Relaxed structures: I4/m Nb5Se4(110) on Im-3m Ra(110)

3 cells of Nb5Se4(110) on 4 of Ra(110), with [1-1-3] along [1-1-1]; the film is strained by +4.9% and +0.6% in the plane and −1.7% along its normal. The learned potential PET-MAD placed the film on the substrate, for up to three pairs of terminations. DFT then relaxed up to 6 Å on each side of the interface, with the rest of the substrate held and the rest of the film rigid, and the same atoms of each slab alone.

The interface (30 Nb, 16 Ra and 24 Se atoms), relaxed in r2SCAN+rVV10:
70
Lattice="9.0014 0 0 -3.0004 8.4865 0 0 0 40.32" pbc="T T F"
Ra 1.56 2.118 7.451
Ra 6.061 2.118 7.451
Ra 0.06 6.362 7.451
Ra 4.561 6.362 7.451
Ra 0 0 11.354
Ra 4.501 0 11.354
Ra -1.5 4.243 11.354
Ra 3 4.243 11.354
Ra 5.822 2.155 14.871
Ra -0.143 6.475 14.918
Ra 4.305 6.45 14.992
Ra 1.282 2.238 15.076
Ra 6.721 4.557 18.449
Ra 4.041 0.367 18.527
Ra 8.443 0.333 19.141
Ra 2.147 4.599 19.093
Se 6.103 1.398 21.232
Se -0.689 4.067 21.289
Se 1.233 6.962 21.309
Nb 3.478 1.046 21.824
Nb 5.588 4.008 21.801
Nb -1.457 6.698 21.786
Se 4.875 6.536 21.869
Se 0.885 0.812 22.059
Se 2.956 3.63 22.108
Nb 7.909 2.165 23.199
Nb 0.981 5.035 23.212
Nb 2.966 7.901 23.203
Nb 5.168 2.066 23.775
Nb 7.21 4.861 23.795
Nb 0.176 7.675 23.8
Nb 2.265 1.949 24.138
Nb 4.313 4.873 24.105
Nb 6.236 7.606 24.1
Se 0.224 3.41 25.218
Se 2.241 6.268 25.231
Se 7.219 0.592 25.252
Nb 4.593 0.335 25.916
Nb 6.593 3.164 25.916
Nb -0.408 5.992 25.916
Se 1.884 0.137 26.054
Se 3.884 2.966 26.054
Se 5.885 5.795 26.054
Se 7.471 2.537 28.284
Se 0.47 5.366 28.284
Se 2.47 8.195 28.284
Nb 4.761 2.337 28.428
Nb 6.761 5.165 28.428
Nb -0.24 7.994 28.428
Se 2.13 2.073 29.075
Se 4.13 4.902 29.075
Se 6.131 7.731 29.075
Nb 7.088 0.69 30.242
Nb 0.087 3.519 30.242
Nb 2.087 6.348 30.242
Nb 4.133 0.66 30.535
Nb 6.134 3.489 30.535
Nb -0.867 6.318 30.535
Nb 1.272 0.559 31.109
Nb 3.272 3.388 31.109
Nb 5.273 6.216 31.109
Se -0.603 1.883 32.34
Se 1.398 4.712 32.34
Se 3.398 7.541 32.34
Nb 5.755 1.631 32.475
Nb -1.246 4.46 32.475
Nb 0.755 7.289 32.475
Se 3.079 1.402 32.935
Se 5.079 4.231 32.935
Se -1.922 7.059 32.935

The strained slab of I4/m Nb5Se4(110) alone (30 Nb and 24 Se atoms), relaxed in r2SCAN+rVV10:
54
Lattice="9.0014 0 0 -3.0004 8.4865 0 0 0 25.6" pbc="T T F"
Se 6.128 1.335 6.972
Se -0.872 4.163 6.972
Se 1.128 6.992 6.972
Nb 3.463 1.097 7.483
Nb 5.464 3.927 7.483
Nb -1.537 6.755 7.484
Se 0.81 0.853 7.579
Se 2.811 3.681 7.58
Se 4.811 6.511 7.579
Nb 7.893 2.207 8.808
Nb 0.893 5.037 8.809
Nb 2.893 7.867 8.808
Nb 5.098 2.063 9.43
Nb 7.099 4.892 9.431
Nb 0.098 7.721 9.43
Nb 2.174 2.011 9.683
Nb 4.175 4.84 9.683
Nb 6.174 7.669 9.683
Se 7.114 0.637 10.839
Se 0.113 3.466 10.838
Se 2.114 6.295 10.838
Nb 4.481 0.376 11.546
Nb 6.481 3.205 11.546
Nb -0.52 6.034 11.546
Se 1.772 0.179 11.685
Se 3.772 3.008 11.685
Se 5.773 5.836 11.685
Se 7.359 2.579 13.915
Se 0.358 5.407 13.915
Se 2.358 8.236 13.915
Nb 4.649 2.378 14.059
Nb 6.649 5.207 14.059
Nb -0.352 8.036 14.059
Se 2.018 2.115 14.705
Se 4.018 4.944 14.705
Se 6.019 7.773 14.705
Nb 6.976 0.731 15.873
Nb -0.025 3.56 15.873
Nb 1.975 6.389 15.873
Nb 4.021 0.702 16.166
Nb 6.022 3.531 16.166
Nb -0.979 6.359 16.166
Nb 1.16 0.6 16.74
Nb 3.16 3.429 16.74
Nb 5.16 6.258 16.74
Se 8.287 1.925 17.971
Se 1.286 4.754 17.971
Se 3.286 7.583 17.971
Nb 5.643 1.673 18.106
Nb -1.358 4.501 18.106
Nb 0.643 7.33 18.106
Se 2.966 1.443 18.565
Se 4.967 4.272 18.565
Se -2.034 7.101 18.565
